Relaxed structures from a DFT study of interstitial H near the interface of HfO2/SiO2 on Si0.75Ge0.25(001) strained to Si

They can include metastable forms and reference structures, such as a clean host or a free molecule. Learned potentials proposed many of the starting structures, and made any amorphous part.

A periodic cell (Ge22H5Hf33O130Si100, charge +1), relaxed in r2SCAN:
290
Lattice="10.8885 0 0 0 10.8885 0 1.0626 -0.3853 38.1647" pbc="T T T"
O 2.847 2.753 0.055
O 8.309 8.122 0.117
Si 9.466 9.264 0.219
Si 4.042 3.86 0.252
Si 4.065 9.386 0.3
Si 1.604 1.738 0.36
Si 7.196 6.978 0.42
Si 1.99 7.066 0.356
Si 7.487 1.798 0.503
Si 9.13 3.566 0.5
Si 0.229 8.144 1.534
Si 8.502 0.047 1.646
Ge 2.829 0.051 1.569
Si 5.671 2.774 1.631
Ge 5.584 8.18 1.647
Ge 8.296 5.388 1.748
Si 3.061 5.496 1.669
Ge 0.063 2.754 1.773
Si 4.289 1.377 2.963
Ge 1.544 4.204 3.022
Si 9.795 6.786 2.985
Si 1.514 9.525 2.997
Ge 7.013 9.612 2.989
Si 4.331 6.807 3.129
Si 9.759 1.291 3.183
Si 6.91 4.093 3.153
Si 5.609 0.041 4.393
Ge 2.924 2.734 4.38
Si 8.34 2.711 4.44
Si 2.905 8.198 4.389
Ge 8.393 8.159 4.369
Si 0.248 -0.042 4.487
Si 0.193 5.507 4.455
Si 5.644 5.472 4.532
Si 1.579 1.367 5.823
Si 6.971 1.368 5.77
Si 4.251 4.106 5.803
Si 9.725 4.094 5.796
Si 7.033 6.83 5.843
Si 1.56 6.853 5.774
Si 4.279 9.548 5.785
Si 9.733 9.52 5.792
Si 2.958 0.041 7.182
Ge 8.35 0.003 7.154
Si 0.201 2.733 7.176
Ge 5.606 2.718 7.16
Ge 2.899 5.481 7.179
Si 8.402 5.472 7.187
Ge 11.062 8.148 7.186
Si 5.649 8.195 7.183
Si 9.729 1.371 8.543
Si 4.286 1.371 8.6
Si 1.536 4.105 8.564
Ge 6.991 4.12 8.556
Si 4.309 6.82 8.562
Si 9.716 6.799 8.614
Si 7.001 9.536 8.577
Ge 1.562 9.567 8.558
Si 5.683 0.029 9.947
Si 11.029 0.002 9.926
Si 2.941 2.793 9.915
Ge 8.35 2.7 9.964
Si 11.088 5.448 9.964
Si 5.625 5.469 9.96
Ge 2.954 8.175 9.971
Si 8.353 8.184 9.957
Si 1.546 1.396 11.147
Si 9.694 4.113 11.299
Si 1.553 6.806 11.342
Si 6.978 6.83 11.303
Si 4.365 9.562 11.302
Si 6.994 1.342 11.411
Si 4.302 4.113 11.371
Si 9.688 9.543 11.367
Ge 2.95 0.106 12.523
Ge 11.048 2.658 12.559
Si 2.968 5.532 12.717
Ge 8.326 5.475 12.707
Si 11.088 8.179 12.696
Si 8.328 -0.025 12.813
Si 5.653 2.73 12.776
Ge 5.674 8.19 12.762
Ge 1.554 4.07 13.898
Si 1.638 9.594 13.89
Si 4.28 1.328 14.091
Si 9.761 1.317 14.08
Si 9.736 6.847 14.094
Si 6.977 4.101 14.173
Si 4.228 6.908 14.198
Ge 7.024 9.523 14.364
Si 2.632 2.499 15.242
Si 10.911 5.21 15.248
Si 0.538 0.175 15.314
Si 8.705 2.968 15.333
Si 3.249 8.764 15.367
Si 5.044 10.414 15.418
Si 5.831 5.756 15.458
Si 8.242 7.831 15.638
O 1.562 1.373 15.763
O 9.81 4.099 15.821
O 7.053 6.747 15.905
H 0.793 5.82 16.353
O 3.065 3.304 16.586
O 8.166 2.193 16.671
O 11.176 10.24 16.72
H 5.282 -0.042 16.826
O 2.461 8.638 16.838
O 5.106 5.404 16.878
O 8.887 8.072 17.138
Si 1.262 9.353 17.688
Si 2.59 3.376 18.126
O 6.469 3.549 18.07
Si 7.852 2.713 18.167
O 1.063 3.965 18.243
O 10.022 5.901 18.172
Si 5.304 4.649 18.281
Si 9.777 7.491 18.369
O 11.208 8.244 18.398
O 2.683 1.896 18.748
O 9.22 3.458 18.673
O 3.819 4.215 18.807
Si 10.497 4.48 18.808
O 1.949 10.254 18.848
O 7.447 1.495 19.128
O 5.935 5.578 19.456
Si 2.056 0.751 19.677
O 8.996 7.725 19.806
O 11.444 1.278 20.047
O 6.662 10.066 20.147
Si 7.525 0.543 20.413
O 10.724 4.727 20.385
O 9.118 0.248 20.617
O 2.914 0.566 21.035
Si 6.371 5.18 20.964
Si 10.386 1.028 21.212
O 7.818 4.533 21.254
Si 9.186 7.981 21.395
Hf 5.99 8.786 21.459
O 5.272 4.144 21.598
O 6.36 6.648 21.682
O 7.062 1.209 21.807
O 3.238 5.75 21.828
O 10.343 8.955 21.769
Hf 9.709 4.458 21.98
O 10.021 2.408 22.067
O 4.141 8.224 22.072
O 7.838 8.552 22.221
O 2.83 3.136 22.328
Si 3.874 4.354 22.347
O 9.32 6.573 22.257
O 1.538 7.694 22.314
O 11.056 0.281 22.493
Si 2.999 7.175 22.535
O 5.393 10.258 22.735
Hf 3.125 1.027 22.935
O 11.278 4.807 23.312
Hf 0.684 9.231 23.285
Hf 7.567 6.617 23.487
O 2.578 9.951 23.459
Hf 6.564 0.838 23.686
O 4.883 1.94 23.742
O 1.582 1.811 23.91
O 3.829 4.584 24.01
O 6.456 4.988 23.988
Hf 10.423 1.536 24.104
O 8.845 4.85 24.121
O 8.395 1.969 24.174
O 3.326 7.19 24.214
O 5.867 7.593 24.215
Hf 1.834 3.824 24.331
Hf 4.431 9.175 24.277
O 11.443 7.822 24.823
Hf 10.412 6.022 24.89
O 10.621 10.601 24.895
O 8.709 7.436 24.953
Hf 5.028 5.908 25.139
O 6.206 10.133 25.054
O 3.701 0.328 25.237
Hf 7.493 3.591 25.174
O 10.98 3.067 25.421
O 1.36 5.472 25.633
O 6.562 1.657 25.71
Hf 4.524 2.187 25.873
O 2.7 3.012 26.074
O 5.575 4 26.107
Hf 2.132 7.316 26.156
O 3.697 8.76 26.19
O 6.681 6.262 26.497
O 3.738 6.007 26.662
O 8.596 9.752 26.689
O 9.772 5.983 26.774
Hf 6.816 -0.256 26.906
Hf 8.285 7.567 26.94
Hf 10.513 10.416 26.942
O 1.442 0.77 27.024
O 1.26 9.111 27.033
O 7.98 3.741 27.074
Hf 3.011 10.466 27.059
O 9.913 1.446 27.202
Hf 0.917 2.709 27.299
O 4.669 0.893 27.528
O 6.478 8.811 27.72
Hf 6.495 4.899 28.05
O 1.922 6.887 28.227
O 9.957 7.92 28.201
O 7.246 1.116 28.36
O 10.373 3.898 28.378
Hf 8.857 2.482 28.537
O 2.21 3.782 28.502
O 4.877 3.662 28.632
Hf 3.364 5.459 28.602
O 8.006 6.148 28.719
Hf 9.939 5.843 28.914
O 5.192 6.378 29.003
O 2.752 9.693 29.029
O 10.599 10.317 29.041
Hf 0.816 8.496 29.137
Hf 5.579 1.867 29.359
O 0.909 1.839 29.527
Hf 5.739 8.315 29.535
O 7.276 3.449 29.57
O 5.38 10.458 29.83
O 3.713 1.483 30.076
Hf 2.335 2.929 30.348
O 11.062 6.922 30.295
O 9.262 1.874 30.441
O 2.894 5.146 30.536
O 7.345 8.18 30.531
Hf 10.866 0.469 30.749
Hf 3.576 10.341 30.675
O 9.516 4.668 30.925
O 4.375 8.441 31.059
O 0.905 9.349 31.058
O 5.822 2.503 31.407
Hf 7.91 3.232 31.549
O 1.925 0.849 31.782
O 1.05 3.707 31.789
Si 10.564 4.499 32.131
Si 7.673 8.388 32.096
O 3.478 3.396 32.248
O 7.037 4.913 32.235
Hf 11.12 7.872 32.302
O 9.839 0.064 32.437
O 9.13 7.817 32.368
Hf 2.51 5.226 32.476
O 2.374 7.233 32.471
O 7.419 9.933 32.473
Si 4.813 2.611 32.683
O 7.779 1.695 32.785
O 11.257 5.8 32.805
O 6.452 7.576 32.917
O 3.224 9.843 32.871
Si 8.367 0.23 33.082
O 4.239 1.143 33.093
O 4.678 5.931 33.099
Hf 4.076 7.97 33.104
Si 2.74 0.476 33.16
O 9.757 3.568 33.226
Si 6.339 5.917 33.251
O 5.403 3.339 34.027
O 11.142 8.743 34.085
O 1.928 0.762 34.491
O 8.207 0.05 34.705
O 2.492 5.157 34.664
O 7.144 5.828 34.665
Si 9.938 3.418 34.89
O 3.419 7.614 34.983
H 2.865 4.362 35.101
O 11.479 2.874 35.228
O 8.741 2.489 35.411
O 9.601 4.902 35.419
O 9.223 7.455 35.392
O 3.395 2.682 35.477
Si 10.709 8.144 35.511
Si 1.908 1.931 35.614
Si 5.088 2.805 35.553
Si 8.45 6.048 35.627
Si 7.758 1.222 35.723
O 6.135 1.553 35.671
Si 2.437 6.532 35.666
O 11.789 6.957 35.797
O 5.416 3.802 36.794
O 10.812 9.183 36.776
O 1.873 1.231 37.059
O 2.804 5.884 37.095
O 7.842 5.972 37.125
O 8.081 0.765 37.223
H 5.765 9.568 37.245
H 10.675 3.617 37.339
O 4.006 7.901 37.988

A periodic cell (Ge22H5Hf33O130Si100, charge -1), relaxed in r2SCAN:
290
Lattice="10.8885 0 0 0 10.8885 0 1.0626 -0.3853 38.1647" pbc="T T T"
O 2.891 2.661 0.09
Si 4.077 3.773 0.189
O 8.336 8.086 0.165
Si 9.486 9.24 0.215
Si 1.628 1.635 0.255
Si 2.021 7.035 0.302
Si 4.102 9.358 0.31
Si 7.217 6.94 0.412
Si 7.541 1.774 0.48
Si 9.165 3.541 0.461
Si 0.267 8.112 1.51
Ge 2.845 0.013 1.566
Si 8.53 0.018 1.644
Si 5.7 2.72 1.606
Si 3.097 5.444 1.602
Ge 0.11 2.694 1.688
Ge 8.322 5.342 1.731
Ge 5.613 8.139 1.651
Si 4.319 1.33 2.944
Ge 1.572 4.156 2.957
Si 9.827 6.75 2.957
Si 1.544 9.48 2.987
Ge 7.041 9.579 2.98
Si 6.935 4.044 3.131
Si 4.345 6.747 3.099
Si 9.804 1.273 3.151
Ge 2.949 2.702 4.345
Ge 8.426 8.122 4.349
Si 5.634 0.003 4.383
Si 8.375 2.675 4.419
Si 0.228 5.457 4.414
Si 2.932 8.146 4.371
Si 5.669 5.429 4.509
Si 0.277 10.816 4.466
Si 1.61 1.336 5.8
Si 7.003 1.332 5.753
Si 4.273 4.067 5.781
Si 9.757 4.061 5.773
Si 1.582 6.804 5.751
Si 7.059 6.793 5.819
Si 4.304 9.505 5.769
Si 9.761 9.489 5.772
Ge 8.376 -0.032 7.141
Ge 5.631 2.682 7.14
Si 2.984 0.006 7.162
Si 0.229 2.699 7.158
Ge 2.924 5.443 7.164
Si 8.43 5.438 7.166
Ge 0.2 8.111 7.164
Si 5.677 8.157 7.167
Si 9.755 1.339 8.528
Ge 7.015 4.088 8.538
Si 4.333 6.786 8.547
Ge 1.586 9.533 8.539
Si 4.311 1.337 8.585
Si 1.56 4.071 8.552
Si 9.74 6.767 8.598
Si 7.026 9.502 8.565
Si 5.707 -0.003 9.937
Si 11.055 -0.03 9.913
Si 2.965 2.759 9.905
Si 5.649 5.436 9.947
Si 8.377 8.151 9.947
Ge 8.374 2.67 9.95
Si 11.111 5.417 9.953
Ge 2.978 8.145 9.957
Si 1.568 1.364 11.14
Si 9.715 4.084 11.29
Si 1.577 6.777 11.331
Si 7 6.798 11.294
Si 4.386 9.534 11.293
Si 7.016 1.314 11.401
Si 4.325 4.083 11.362
Si 9.712 9.514 11.357
Ge 2.973 0.078 12.52
Ge 11.069 2.629 12.553
Ge 8.347 5.445 12.704
Si 2.991 5.505 12.71
Si 11.111 8.15 12.689
Si 8.351 -0.052 12.804
Si 5.675 2.702 12.771
Ge 5.694 8.161 12.754
Ge 1.574 4.045 13.893
Si 1.656 9.568 13.888
Si 4.299 1.307 14.09
Si 9.777 1.293 14.077
Si 9.756 6.821 14.088
Si 6.994 4.075 14.175
Si 4.247 6.886 14.197
Ge 7.046 9.494 14.355
Si 2.651 2.48 15.246
Si 10.93 5.184 15.244
Si 0.555 0.151 15.31
Si 8.72 2.941 15.339
Si 3.268 8.747 15.37
Si 5.068 10.391 15.411
Si 5.848 5.735 15.462
Si 8.265 7.808 15.637
O 1.581 1.348 15.752
O 9.829 4.074 15.811
O 7.077 6.722 15.9
H 0.81 5.793 16.351
O 3.066 3.284 16.593
O 8.186 2.172 16.681
O 11.195 10.224 16.719
H 5.31 -0.069 16.819
O 2.487 8.638 16.845
O 5.116 5.397 16.881
O 8.91 8.059 17.131
Si 1.284 9.349 17.699
O 6.488 3.549 18.047
Si 2.598 3.365 18.141
Si 7.866 2.706 18.177
O 10.036 5.895 18.174
O 1.075 3.966 18.253
Si 5.323 4.644 18.29
Si 9.793 7.485 18.378
O 11.23 8.23 18.391
O 9.235 3.453 18.668
O 2.682 1.887 18.762
O 3.836 4.203 18.804
Si 10.509 4.479 18.832
O 1.959 10.256 18.856
O 7.442 1.497 19.137
O 5.954 5.571 19.457
Si 2.06 0.747 19.709
O 9.012 7.742 19.801
O 11.445 1.268 20.062
O 6.652 10.076 20.165
Si 7.521 0.55 20.434
O 10.73 4.733 20.399
O 9.118 0.264 20.617
Si 6.39 5.2 20.979
O 2.919 0.568 21.057
Si 10.382 1.039 21.235
O 7.832 4.536 21.242
Si 9.2 8.004 21.398
Hf 5.987 8.814 21.512
O 5.281 4.174 21.608
O 6.391 6.677 21.67
O 10.375 8.963 21.75
O 7.064 1.224 21.819
O 3.244 5.768 21.836
Hf 9.714 4.473 22.014
O 4.129 8.238 22.003
O 10.028 2.428 22.069
O 9.322 6.591 22.245
O 7.864 8.587 22.226
O 2.857 3.148 22.336
O 1.539 7.699 22.335
Si 3.885 4.378 22.367
O 11.033 0.288 22.516
Si 3.01 7.201 22.538
O 5.367 10.302 22.759
Hf 3.152 1.041 22.971
O 11.291 4.824 23.317
Hf 0.688 9.245 23.305
Hf 7.585 6.663 23.508
O 2.58 9.961 23.467
Hf 6.575 0.867 23.716
O 4.901 1.979 23.758
O 1.589 1.821 23.902
O 3.834 4.619 24.021
O 6.47 5.037 23.982
Hf 10.432 1.549 24.144
O 8.859 4.882 24.116
O 8.406 1.996 24.172
O 3.354 7.235 24.212
O 5.876 7.649 24.184
Hf 4.43 9.226 24.328
Hf 1.842 3.838 24.352
O 11.462 7.846 24.843
Hf 10.428 6.051 24.91
O 10.631 10.607 24.906
O 8.73 7.475 24.957
O 6.228 10.166 25.065
O 3.723 0.345 25.228
Hf 7.496 3.626 25.182
Hf 5.037 5.947 25.151
O 10.999 3.083 25.427
O 1.379 5.496 25.636
O 6.581 1.694 25.715
Hf 4.54 2.215 25.898
O 2.716 3.022 26.069
O 5.583 4.031 26.081
Hf 2.16 7.328 26.196
O 3.72 8.788 26.221
O 6.688 6.306 26.484
O 3.759 6.032 26.675
O 8.598 9.782 26.698
O 9.783 6.016 26.773
Hf 6.819 -0.221 26.938
O 1.456 0.784 27.004
Hf 8.298 7.609 26.964
Hf 10.521 10.43 26.968
O 7.99 3.788 27.065
O 1.292 9.133 27.052
Hf 3.017 10.486 27.112
O 9.914 1.462 27.199
Hf 0.937 2.724 27.344
O 4.698 0.903 27.518
O 6.473 8.856 27.743
Hf 6.509 4.948 28.062
O 1.962 6.923 28.248
O 9.979 7.966 28.185
O 10.387 3.936 28.346
O 7.266 1.157 28.36
O 2.235 3.809 28.487
Hf 8.875 2.521 28.554
O 4.902 3.707 28.601
Hf 3.388 5.476 28.677
O 8.018 6.21 28.703
Hf 9.949 5.869 28.928
O 5.215 6.427 29.023
O 10.626 10.347 29.033
O 2.778 9.776 29.074
Hf 0.843 8.528 29.158
Hf 5.59 1.906 29.373
O 0.906 1.89 29.475
O 7.295 3.499 29.558
Hf 5.719 8.381 29.575
O 5.407 10.545 29.865
O 3.705 1.555 30.026
O 11.069 6.946 30.273
O 9.283 1.915 30.435
Hf 2.322 2.983 30.378
O 7.34 8.221 30.531
O 2.896 5.105 30.554
Hf 10.897 0.502 30.744
O 9.512 4.718 30.838
Hf 3.606 10.44 30.759
O 4.376 8.534 31.094
O 0.888 9.365 31.055
O 5.828 2.536 31.374
Hf 7.9 3.26 31.578
O 1.91 0.877 31.742
O 0.996 3.7 31.808
Si 10.518 4.531 32.087
Si 7.664 8.388 32.108
O 7.014 4.949 32.224
O 3.474 3.377 32.268
Hf 11.119 7.878 32.311
O 9.847 0.037 32.374
O 2.342 7.212 32.417
O 9.124 7.815 32.355
O 7.421 9.927 32.506
Hf 2.474 5.178 32.64
O 7.778 1.661 32.732
Si 4.812 2.572 32.662
O 11.184 5.822 32.779
O 4.234 1.052 32.869
O 6.44 7.587 32.908
O 3.093 9.854 32.922
Si 8.399 0.221 33.057
O 9.589 3.638 33.119
O 4.651 5.951 33.111
Hf 3.969 7.981 33.149
Si 2.674 0.528 33.194
Si 6.3 5.941 33.248
O 5.515 3.217 33.98
O 11.14 8.699 34.108
O 1.873 0.968 34.456
O 2.379 5.171 34.589
O 8.363 0.058 34.683
O 7.085 5.858 34.676
Si 9.826 3.413 34.807
O 3.33 7.594 34.993
O 11.233 2.729 35.071
O 8.547 2.594 35.348
O 9.545 4.919 35.344
O 3.632 2.291 35.41
O 9.181 7.473 35.413
Si 5.173 2.651 35.506
Si 10.693 8.111 35.534
Si 8.414 6.053 35.603
Si 2.366 6.418 35.614
Si 7.816 1.193 35.693
O 6.199 1.383 35.655
Si 1.942 2.126 35.735
O 11.741 6.93 35.893
H 1.932 3.342 36.578
O 5.522 3.659 36.764
O 10.779 9.177 36.787
O 1.959 0.973 36.995
O 2.811 5.865 37.075
O 7.842 5.959 37.125
O 8.215 0.746 37.187
H 10.642 3.596 37.283
H 5.829 9.556 37.281
O 4.06 7.871 37.989

A periodic cell (Ge22H5Hf33O130Si100, net moment 1 μB), relaxed in r2SCAN:
290
Lattice="10.8885 0 0 0 10.8885 0 1.0626 -0.3853 38.1647" pbc="T T T"
O 2.979 2.513 0.105
O 8.348 8.093 0.138
Si 4.079 3.757 0.228
Si 9.501 9.245 0.212
Si 2.035 7.076 0.293
Si 7.207 6.975 0.405
Si 4.063 9.45 0.36
Si 7.505 1.774 0.498
Si 9.124 3.542 0.547
Si 0.275 8.126 1.522
Si 8.505 0.002 1.633
Si 3.068 5.447 1.606
Ge 2.873 0.043 1.739
Si 5.702 2.729 1.655
Ge 5.59 8.168 1.661
Ge 8.299 5.383 1.762
Ge 0.058 2.691 1.857
Si 4.343 1.361 3.032
Ge 1.57 4.187 3.03
Si 9.831 6.774 2.976
Si 1.546 9.459 3.046
Ge 7.032 9.58 3.003
Si 4.339 6.74 3.104
Si 9.766 1.191 3.202
Si 6.941 4.055 3.166
Si 5.656 0.008 4.437
Ge 2.952 2.726 4.407
Si 8.377 2.666 4.448
Si 2.936 8.123 4.414
Ge 8.427 8.133 4.376
Si 5.663 5.436 4.535
Si 0.215 5.486 4.463
Si 0.277 10.783 4.521
Si 1.603 1.338 5.829
Si 7.016 1.334 5.803
Si 4.278 4.084 5.83
Si 9.755 4.06 5.799
Si 1.585 6.805 5.805
Si 7.056 6.799 5.84
Si 4.304 9.503 5.794
Si 9.754 9.48 5.824
Si 2.982 0.006 7.186
Ge 8.384 -0.03 7.187
Si 0.228 2.702 7.188
Ge 5.635 2.688 7.174
Ge 2.924 5.444 7.212
Si 8.424 5.438 7.187
Ge 0.201 8.111 7.208
Si 5.677 8.16 7.194
Si 4.311 1.337 8.607
Si 9.762 1.343 8.563
Si 1.56 4.065 8.586
Ge 7.017 4.093 8.567
Si 4.335 6.792 8.579
Si 9.737 6.761 8.624
Ge 1.587 9.539 8.57
Si 7.025 9.502 8.594
Si 11.06 -0.027 9.943
Si 2.968 2.755 9.93
Si 5.706 -0.002 9.958
Ge 8.375 2.672 9.976
Si 5.651 5.439 9.973
Si 11.109 5.414 9.977
Ge 2.98 8.149 9.983
Si 8.379 8.149 9.97
Si 1.574 1.363 11.165
Si 9.716 4.083 11.312
Si 1.576 6.778 11.348
Si 7.002 6.8 11.316
Si 4.388 9.536 11.313
Si 7.016 1.314 11.419
Si 4.327 4.082 11.382
Si 9.713 9.513 11.377
Ge 2.978 0.077 12.541
Ge 11.071 2.628 12.568
Ge 8.35 5.446 12.719
Si 2.992 5.505 12.722
Si 11.113 8.151 12.705
Si 8.351 -0.053 12.819
Si 5.677 2.701 12.788
Ge 5.697 8.165 12.769
Ge 1.576 4.045 13.902
Si 1.659 9.567 13.902
Si 4.305 1.302 14.107
Si 9.782 1.29 14.087
Si 9.759 6.821 14.101
Si 6.997 4.076 14.184
Si 4.248 6.887 14.201
Ge 7.045 9.497 14.369
Si 2.653 2.477 15.249
Si 0.559 0.15 15.322
Si 8.725 2.942 15.338
Si 10.935 5.183 15.253
Si 3.27 8.74 15.38
Si 5.068 10.387 15.431
Si 5.849 5.737 15.461
Si 8.262 7.808 15.639
O 1.583 1.35 15.765
O 9.834 4.071 15.819
O 7.077 6.722 15.908
H 0.82 5.788 16.358
O 3.077 3.291 16.588
O 8.185 2.17 16.675
O 11.197 10.218 16.726
H 5.312 -0.075 16.84
O 2.484 8.618 16.85
O 5.104 5.399 16.873
O 8.911 8.065 17.13
Si 1.284 9.336 17.7
O 6.487 3.556 18.039
Si 2.602 3.363 18.131
Si 7.862 2.709 18.166
O 1.076 3.955 18.242
O 10.034 5.889 18.156
Si 5.316 4.645 18.277
Si 9.792 7.478 18.367
O 11.228 8.223 18.399
O 2.696 1.881 18.743
O 9.234 3.449 18.666
O 3.834 4.202 18.805
Si 10.51 4.473 18.811
O 1.967 10.243 18.853
O 7.432 1.501 19.124
O 5.949 5.578 19.441
Si 2.07 0.743 19.686
O 9.001 7.721 19.79
O 0.568 1.272 20.038
O 6.665 10.067 20.132
Si 7.529 0.542 20.406
O 10.735 4.735 20.379
O 9.127 0.259 20.58
O 2.928 0.563 21.037
Si 6.386 5.191 20.955
Si 10.388 1.034 21.2
O 7.83 4.534 21.226
Si 9.196 7.99 21.38
Hf 5.995 8.8 21.465
O 5.282 4.158 21.582
O 6.382 6.664 21.657
O 10.365 8.958 21.728
O 7.078 1.206 21.798
O 3.248 5.758 21.807
O 10.027 2.418 22.044
Hf 9.714 4.465 21.979
O 4.14 8.232 22.02
O 9.325 6.583 22.236
O 7.856 8.572 22.206
O 2.848 3.141 22.31
Si 3.885 4.365 22.334
O 1.542 7.696 22.296
O 11.04 0.283 22.483
Si 3.007 7.186 22.512
O 5.386 10.281 22.724
Hf 3.145 1.036 22.943
O 11.288 4.82 23.29
Hf 0.688 9.237 23.269
O 2.579 9.953 23.439
Hf 7.579 6.643 23.48
Hf 6.575 0.851 23.685
O 4.903 1.966 23.726
O 1.584 1.817 23.88
O 3.835 4.602 23.992
O 6.463 5.014 23.957
Hf 10.429 1.543 24.102
O 8.403 1.988 24.148
O 8.855 4.87 24.097
O 3.342 7.21 24.188
O 5.873 7.624 24.177
Hf 1.839 3.832 24.316
Hf 4.432 9.197 24.27
O 11.459 7.834 24.804
Hf 10.426 6.041 24.874
O 8.728 7.466 24.925
O 10.625 10.604 24.873
O 6.209 10.153 25.041
Hf 7.498 3.613 25.149
Hf 5.031 5.929 25.12
O 3.707 0.349 25.192
O 10.992 3.081 25.397
O 1.375 5.486 25.61
O 6.577 1.678 25.691
Hf 4.538 2.211 25.859
O 2.712 3.018 26.041
O 5.584 4.021 26.066
Hf 2.15 7.324 26.153
O 3.708 8.781 26.172
O 6.694 6.283 26.451
O 3.756 6.031 26.649
O 9.783 6.008 26.745
O 8.591 9.784 26.662
Hf 6.805 -0.234 26.905
Hf 8.291 7.601 26.918
Hf 10.511 10.429 26.927
O 1.443 0.784 26.978
O 7.992 3.771 27.04
O 1.272 9.128 27.006
Hf 3.007 10.485 27.035
O 9.914 1.463 27.169
Hf 0.932 2.725 27.295
O 4.685 0.898 27.486
O 6.491 8.816 27.69
Hf 6.504 4.931 28.02
O 1.939 6.913 28.214
O 9.966 7.961 28.154
O 7.263 1.15 28.329
O 10.385 3.929 28.329
Hf 8.873 2.513 28.512
O 2.235 3.801 28.458
O 4.898 3.682 28.577
Hf 3.372 5.479 28.633
O 8.012 6.193 28.676
Hf 9.945 5.869 28.885
O 5.22 6.393 28.986
O 2.753 9.739 29
O 10.606 10.346 29.008
Hf 0.821 8.523 29.117
Hf 5.596 1.907 29.33
O 0.91 1.88 29.465
O 7.289 3.486 29.534
Hf 5.771 8.327 29.52
O 5.415 10.488 29.776
O 3.731 1.525 30.019
Hf 2.342 2.972 30.335
O 11.057 6.949 30.252
O 9.27 1.904 30.41
O 2.903 5.11 30.522
O 7.385 8.215 30.504
Hf 3.618 10.376 30.632
Hf 10.885 0.504 30.711
O 9.516 4.702 30.832
O 4.395 8.476 31.005
O 0.886 9.374 31.026
O 5.832 2.539 31.366
Hf 7.911 3.26 31.531
O 1.945 0.873 31.69
O 1.019 3.698 31.772
Si 10.546 4.532 32.054
Si 7.699 8.413 32.076
O 3.467 3.38 32.226
O 7.062 4.949 32.214
Hf 11.146 7.887 32.285
O 9.871 0.111 32.406
O 2.371 7.222 32.383
O 9.154 7.844 32.354
O 7.452 9.961 32.447
Si 4.816 2.616 32.643
Hf 2.483 5.194 32.593
O 7.782 1.709 32.751
O 11.212 5.822 32.752
O 3.193 9.849 32.801
O 6.477 7.606 32.882
O 4.257 1.12 32.993
Si 8.398 0.257 33.052
Si 2.739 0.488 33.079
O 9.673 3.632 33.134
O 4.704 5.956 33.066
Hf 4.038 7.962 33.072
Si 6.351 5.955 33.223
O 5.439 3.325 33.975
O 11.172 8.732 34.081
O 1.876 0.817 34.364
O 2.445 5.222 34.555
O 7.142 5.87 34.65
O 8.27 0.073 34.677
Si 9.919 3.475 34.792
O 3.393 7.654 34.93
O 11.47 2.972 35.038
Si 1.896 2.039 35.427
O 8.764 2.523 35.364
O 3.464 2.558 35.4
O 9.592 4.938 35.369
O 9.229 7.49 35.398
Si 5.099 2.779 35.492
Si 10.739 8.14 35.513
O 6.181 1.548 35.614
Si 8.451 6.084 35.601
Si 2.436 6.483 35.567
Si 7.797 1.245 35.683
O 11.801 6.968 35.849
O 5.417 3.73 36.783
O 10.815 9.193 36.78
O 1.735 1.428 36.912
O 2.886 5.945 37.029
O 7.858 5.98 37.111
O 8.12 0.8 37.194
H 5.789 9.668 37.338
H 10.693 3.544 37.375
H 2.245 3.72 37.74
O 4.045 7.949 38.02
Si 2.411 2.298 38.135
